Relaxed surfaces of Cu2HgO4 (I41/a)

Miller indices refer to the conventional cell with roughly a = 5.8 Å, c = 9.6 Å. A slab's termination, or an adsorbate's site, needn't be the most stable one. Unless it was free, the lattice is the bulk crystal's, which may come from another functional.

A (116) slab (32 Cu, 16 Hg and 64 O atoms), relaxed in r2SCAN+U with the first 40 atoms held:
112
Lattice="8.1447 0 0 0 13.0821 0 0 0 25.5456" pbc="T T F"
Cu 2.036 1.444 10.786
Hg 3.054 4.715 10.786
Cu 2.036 7.985 10.786
Hg 1.018 11.256 10.786
O 5.649 9.53 10.927
O 6.752 11.951 11.039
O 0.46 8.831 11.194
O 3.428 10.908 11.439
Cu 0 6.084 11.514
Cu 4.072 12.625 11.514
O 4.716 1.259 11.589
O 7.685 3.336 11.833
O 1.392 0.217 11.988
O 2.496 2.637 12.101
Hg 7.127 0.912 12.242
Cu 6.109 4.182 12.242
Hg 5.09 7.453 12.242
Cu 6.109 10.723 12.242
O 1.576 5.727 12.383
O 2.68 8.148 12.496
O 4.532 5.028 12.651
O 7.501 7.105 12.895
Cu 4.072 2.281 12.97
Cu 0 8.822 12.97
O 0.644 10.539 13.045
O 3.613 12.615 13.29
O 5.465 9.496 13.445
O 6.568 11.916 13.557
Cu 2.036 0.379 13.698
Hg 1.018 3.65 13.698
Cu 2.036 6.92 13.698
Hg 3.054 10.191 13.698
O 5.649 1.924 13.839
O 6.752 4.345 13.952
O 0.46 1.225 14.107
O 3.428 3.302 14.351
Cu 4.072 5.019 14.426
Cu 0 11.56 14.426
O 4.716 6.735 14.501
O 7.685 8.812 14.746
O 0.878 9.747 6.398
Cu 0.232 11.232 7.07
O 0.634 12.947 7.111
O 3.44 1.414 7.406
O 2.814 6.056 7.52
O 6.029 12.472 7.516
O 6.406 0.677 7.653
Cu 4.092 4.81 7.721
Hg 0.736 5.898 7.818
Cu 1.692 9.23 7.877
Cu 2.075 2.384 7.98
Hg 3.039 12.486 7.974
O 5.629 3.982 8.08
O 6.884 6.38 8.075
O 0.563 3.283 8.269
Cu 3.711 7.376 8.448
Cu 8.092 0.726 8.527
O 4.764 8.831 8.667
O 7.665 10.844 8.785
O 2.707 10.514 8.86
O 1.375 7.937 9.098
Hg 5.073 2.022 9.225
Cu 6.167 5.228 9.325
Hg 7.035 8.444 9.293
Cu 6.215 11.876 9.297
O 1.453 0.291 9.521
O 2.743 2.681 9.632
O 4.605 12.678 9.733
O 7.354 1.694 9.91
Cu 8.141 3.343 10.037
Cu 4.123 9.97 9.97
O 0.702 5.032 10.171
O 3.524 7.02 10.296
O 5.403 4.067 10.551
O 6.575 6.43 10.653
O 1.215 5.852 14.923
Hg 7.063 6.35 15.015
O 2.584 8.15 14.987
Cu 6.105 3.125 15.14
Cu 6.106 9.61 15.157
Hg 5.094 12.92 15.224
O 1.575 11.241 15.332
O 2.785 0.517 15.363
O 4.623 10.607 15.584
O 7.44 12.646 15.746
Cu 8.136 1.258 15.884
O 0.758 2.922 15.939
Cu 4.033 7.651 16.005
O 3.339 4.919 16.189
O 5.37 1.922 16.308
O 6.653 4.327 16.437
Cu 1.823 5.97 16.643
Cu 1.976 12.54 16.612
Hg 1.267 9.387 16.703
Hg 3.01 2.587 16.761
O 6.564 9.4 16.931
Cu 0.075 3.96 17.305
O 5.261 6.998 17.262
O 0.667 7.32 17.302
Cu 7.016 7.555 17.271
O 3.489 8.838 17.29
Cu 4.59 10.251 17.429
O 7.574 1.404 17.64
O 2.332 0.801 17.743
O 1.261 11.42 17.903
Cu 6.039 2.219 17.955
Hg 4.937 5.123 18.03
O 5.361 11.73 17.998
Hg 7.384 11.675 18.031
O 2.044 5.472 18.454
O 4.702 3.199 18.64
O 1.126 4.551 18.661

A (101) slab (12 Cu, 6 Hg and 24 O atoms), relaxed in r2SCAN+U with the first 16 atoms held:
42
Lattice="5.7592 0 0 -2.8796 5.4934 0 0 0 28.2998" pbc="T T F"
O 3.539 4.088 11.421
O 0.13 1 11.975
O 0.659 5.253 12.138
Hg 1.44 2.988 12.282
Cu 4.319 1.237 12.895
Hg -1.44 4.98 13.508
O -0.659 2.715 13.651
O 2.749 1.474 13.815
O 2.22 3.88 14.368
O 0.13 0.656 15.144
Cu 0 2.474 15.347
Cu 2.88 2.474 15.347
Cu 1.44 5.221 15.347
O -0.13 4.293 15.55
O 3.539 1.069 16.325
O 3.01 3.475 16.879
O 0.254 4.012 7.258
O 3.584 2.609 7.387
Hg 4.011 0.515 7.494
Cu -1.403 4.162 8.057
Hg 1.454 2.549 8.519
O 2.014 0.26 8.834
O 2.73 4.49 8.872
O -0.617 1.427 9.474
O 0.12 3.693 10.277
Cu 0.007 0.002 10.424
Cu 2.836 0.013 10.471
Cu -1.43 2.747 10.456
O 2.755 1.827 10.665
O 0.666 2.226 17.042
Hg -1.438 5.485 17.159
Cu 1.438 3.713 17.772
Hg 4.262 1.973 18.511
O 2.224 5.248 18.463
O -0.169 3.895 18.646
O 2.239 0.837 19.394
O 2.966 3.161 20.025
Cu -0.028 4.836 20.212
Cu 2.83 4.949 20.18
Cu 1.463 2.174 20.364
O -0.048 1.179 20.627
O 0.794 3.645 21.196

A (215) slab (28 Cu, 14 Hg and 56 O atoms), relaxed in r2SCAN+U with the first 41 atoms held:
98
Lattice="10.2374 0 0 -2.1377 10.0118 0 0 0 25.3948" pbc="T T F"
O 6.571 9.293 10.623
Hg 1.749 8.523 10.704
O 0.242 1.76 10.755
Cu 3.758 1.929 10.893
O 7.273 2.099 11.03
Hg 3.628 5.347 11.082
O 9.044 4.577 11.163
O 2.447 3.134 11.338
Cu 1.328 0.582 11.65
Cu 6.446 0.582 11.65
Cu 0.259 5.588 11.65
O 5.253 7.201 11.612
O 5.502 3.975 11.688
O 8.308 8.042 11.961
O 1.711 6.599 12.137
Hg 7.127 5.829 12.218
O 3.482 9.077 12.269
Cu 6.998 9.247 12.407
O 0.276 9.417 12.544
Hg 9.006 2.653 12.596
O 4.185 1.883 12.676
O 7.825 0.44 12.852
O 0.393 4.507 13.126
O 0.642 1.281 13.202
Cu 5.637 2.894 13.164
Cu -0.551 7.9 13.164
Cu 4.568 7.9 13.164
O 3.448 5.348 13.475
Hg 2.267 3.135 13.731
O 7.088 3.905 13.651
O 8.86 6.383 13.783
Cu 2.138 6.553 13.921
O 5.653 6.722 14.058
Hg 2.008 9.97 14.11
O 7.424 9.201 14.19
O 0.827 7.758 14.366
O 5.771 1.813 14.639
Cu 0.777 0.2 14.678
Cu -0.292 5.206 14.678
Cu 4.827 5.206 14.678
O 3.882 8.599 14.716
O 1.969 6.548 7.229
O 4.43 5.891 7.35
Cu 3.488 7.487 7.611
O 2.56 9.065 7.661
O 6.267 7.684 7.792
Hg 3.505 4.006 7.966
Hg 5.719 0.728 8.098
O 5.15 8.415 8.168
O 0.281 0.077 8.294
Cu 5.947 5.969 8.419
O 6.891 2.389 8.534
Cu 1.771 0.964 8.711
Cu 1.165 6.301 8.76
O -0.29 3.455 8.9
O 3.243 2.067 8.959
Hg 8.791 1.271 9.085
O 5.324 4.481 9.246
Cu 8.747 4.711 9.338
O 7.528 6.071 9.356
O 1.903 4.812 9.547
Hg 8.391 8.167 9.468
O 3.52 7.328 9.818
Cu 6.268 3.231 10.113
Cu 1.058 3.282 10.126
O 0.057 6.692 10.139
Cu 5.096 8.182 10.129
O -0.01 9.898 10.153
O 5.05 0.729 10.477
O 8.73 2.674 14.939
O 2.288 1.096 15.188
O 3.987 3.694 15.22
Hg 7.545 0.43 15.364
Cu 7.493 3.918 15.454
O 0.717 3.957 15.571
Hg 7.346 7.254 15.552
O 2.586 6.43 15.694
O 6.216 5.156 15.889
Cu -0.251 2.534 16.215
Cu 4.927 2.484 16.179
O -0.9 6.056 16.196
O -1.334 8.946 16.189
Cu 3.715 7.71 16.302
O 9.146 1.014 16.792
Hg 0.734 7.728 16.877
O 5.963 1.329 17.104
Cu 2.639 1.446 17.109
O 4.842 8.902 17.077
O 8.121 3.948 17.171
Cu 0.536 0.363 17.297
O 1.46 9.953 17.303
Hg 2.453 4.441 17.53
Cu -0.658 4.866 17.521
O 0.958 2.157 17.59
O 3.837 2.863 17.641
Cu 3.236 9.703 17.558
O 2.808 7.939 17.901
O 0.847 5.615 18.116

A (233) slab (32 Cu, 16 Hg and 64 O atoms), relaxed in r2SCAN+U with the first 43 atoms held:
112
Lattice="10.2374 0 0 2.6555 10.661 0 0 0 26.572" pbc="T T F"
Cu 3.724 10.114 11.15
O 10.07 4.04 11.335
Hg 7.094 9.523 11.327
O 4.258 1.242 11.588
O 11.656 5.984 11.62
O 5.361 7.907 11.707
Cu 5.637 2.421 11.86
Cu 10.755 2.421 11.86
Cu 12.083 7.752 11.86
O 8.567 7.596 12.014
O 7.015 3.601 12.133
O 12.51 9.519 12.101
O 1.203 0.802 12.386
Hg 6.835 5.98 12.394
Cu 10.204 5.389 12.571
Hg 3.336 4.798 12.749
O 8.968 9.976 12.757
O 7.898 1.259 13.041
O 3.156 7.177 13.009
O 1.603 3.182 13.129
Cu 8.325 3.026 13.282
Cu 4.534 8.357 13.282
Cu 9.653 8.357 13.282
O 4.81 2.871 13.436
O 8.752 4.794 13.523
O 5.913 9.536 13.555
Hg 3.077 1.254 13.815
O 10.339 6.738 13.807
Cu 6.446 0.664 13.993
Hg 9.816 0.073 14.171
O 5.21 5.251 14.178
O 9.636 2.452 14.431
O 6.796 7.194 14.463
O 10.739 9.117 14.55
Cu 5.895 3.632 14.704
Cu 11.014 3.632 14.704
Cu 7.223 8.962 14.704
O 4.995 0.069 14.945
O 3.708 8.807 14.857
O 2.155 4.811 14.977
O 6.581 2.012 15.229
Hg 1.975 7.19 15.237
Cu 5.344 6.599 15.415
O 10.236 8.758 7.51
O 7.973 6.848 7.657
O 9.153 1.014 7.911
Cu 8.976 5.376 8.059
Cu 10.566 10.484 8.158
O 9.657 3.791 8.328
Cu 8.529 8.478 8.339
O 6.43 4.731 8.42
Hg 11.925 7.837 8.361
O 4.741 2.694 8.525
Cu 10.41 1.799 8.853
Cu 5.499 1.189 8.988
O 10.233 6.277 9.024
O 3.153 6.53 9.006
Cu 6.669 6.456 8.969
O 8.908 10.182 8.991
O 1.76 2.523 9.275
O 6.994 8.278 9.307
Cu 4.968 4.223 9.426
Hg 1.649 4.706 9.608
O 3.461 8.841 9.916
Hg 8.129 3.504 10.005
O 2.529 0.113 10.216
O 5.369 5.833 10.262
Cu 4.281 7.299 10.259
O 6.579 1.808 10.374
Cu 3.027 1.877 10.409
O 8.111 5.788 10.468
O 9.715 1.567 10.565
O 3.648 3.693 10.642
Cu 9.451 6.978 10.551
O 10.757 8.295 10.709
Hg 10.657 10.624 11.051
O 1.393 0.505 15.64
Hg 8.676 5.979 15.632
O 8.585 8.338 15.714
O 2.965 2.449 15.874
O 7.025 4.294 16.046
Cu 3.459 4.201 16.071
Cu 9.841 9.578 16.12
O 10.124 4.185 16.241
Cu 4.775 9.562 16.166
O 3.861 5.987 16.271
O 8.545 0.062 16.525
Hg 8.473 2.407 16.562
O 5.488 7.958 16.673
Cu 1.466 1.917 16.809
O 10.612 6.574 16.996
Hg 5.039 1.284 17.148
O 4.829 3.603 17.144
O 5.925 10.254 17.447
Cu 6.035 4.94 17.504
Cu 11.196 4.92 17.548
O 7.371 6.148 17.629
O 8.863 10.076 17.597
O 12.301 8.436 17.682
Cu 12.556 10.278 17.703
O 10.206 1.414 17.753
Hg 7.537 8.264 17.936
O 1.543 3.283 18.009
Cu 10.676 7.855 18.278
Hg 3.731 7.154 18.401
Cu 2.411 0.434 18.805
O 2.073 5.557 18.838
O 3.726 9.925 18.816
O 5.047 5.515 18.961
O 3.726 1.632 19.089
Hg 3.435 3.805 19.162
O 9.203 7.729 19.173

A (111) slab (24 Cu, 12 Hg and 48 O atoms), relaxed in r2SCAN+U with the first 31 atoms held:
84
Lattice="8.1447 0 0 -4.0724 10.2041 0 0 0 25.1926" pbc="T T F"
Hg 5.09 1.186 10.655
O 4.532 5.693 10.804
O 4.716 8.21 10.882
Cu 6.109 4.809 11.121
Cu 4.072 9.911 11.121
O 7.501 1.408 11.36
O -0.46 3.925 11.439
Hg -1.018 8.432 11.588
O 1.392 7.764 11.906
O 1.576 0.077 11.985
Cu 2.036 1.852 12.055
O 2.496 3.626 12.125
Cu 4.072 6.954 12.055
O -1.392 6.143 12.204
Hg 1.018 5.475 12.522
O 4.716 2.295 12.749
O 0.46 9.983 12.671
Cu 4.072 3.996 12.988
Cu 2.036 9.098 12.988
O 3.428 5.697 13.227
O 3.613 8.214 13.306
Hg 7.127 2.518 13.455
O 1.392 1.85 13.773
Cu 4.072 1.039 13.922
O 5.649 4.367 13.852
Cu -2.036 6.141 13.922
O -1.576 7.916 13.992
O 6.752 0.228 14.07
Hg -3.054 9.764 14.389
O 0.46 4.068 14.538
O 0.644 6.585 14.616
O 0.803 7.189 7.179
O 1.348 9.852 7.162
O 6.077 2.199 7.41
Cu 2.34 6.443 7.577
Hg 3.386 9.971 7.669
Cu 4.642 1.2 7.776
O 3.765 5.488 7.834
O 3.498 2.52 7.938
O -2.742 9.49 8.036
Cu 0.31 8.624 8.135
Cu 6.249 3.736 8.24
O -1.541 5.458 8.481
O 2.918 7.79 8.599
Hg 5.265 7.208 8.77
O 0.481 3.979 8.947
O -0.313 10.176 8.946
O 0.427 1.401 8.999
Cu 2.035 0.622 9.092
Cu 0.064 5.744 9.254
O -0.483 7.544 9.424
Hg 3.08 4.043 9.453
O 5.531 3.469 9.945
O 1.67 5.958 10.119
Cu -0.015 2.695 10.178
Cu 2.108 7.751 10.231
O 2.458 9.554 10.336
O 2.717 1.833 10.354
Cu 0.004 8.276 14.799
Cu 2.056 3.171 14.864
O -0.619 9.975 15.068
O 3.593 2.237 15.23
Hg 3.113 6.801 15.337
O 1.637 8.638 15.509
O 5.492 6.134 15.68
Cu 6.066 0.191 15.802
Cu -0.026 5.318 15.794
O 2.881 4.477 15.913
O 6.444 1.982 16.009
Hg 5.161 3.834 16.142
O 4.607 8.334 16.422
O 0.458 0.675 16.736
Cu -1.982 7.501 16.743
Cu -0.117 2.384 16.832
O -0.709 4.091 16.977
Hg 2.707 0.76 17.12
O -0.498 6.548 17.071
Cu 3.571 9.426 17.388
O 1.548 2.791 17.538
Cu 1.918 4.589 17.472
O 2.303 6.335 17.616
O -1.157 8.873 17.73
O 1.859 10.081 17.688
Hg 0.937 8.042 17.837
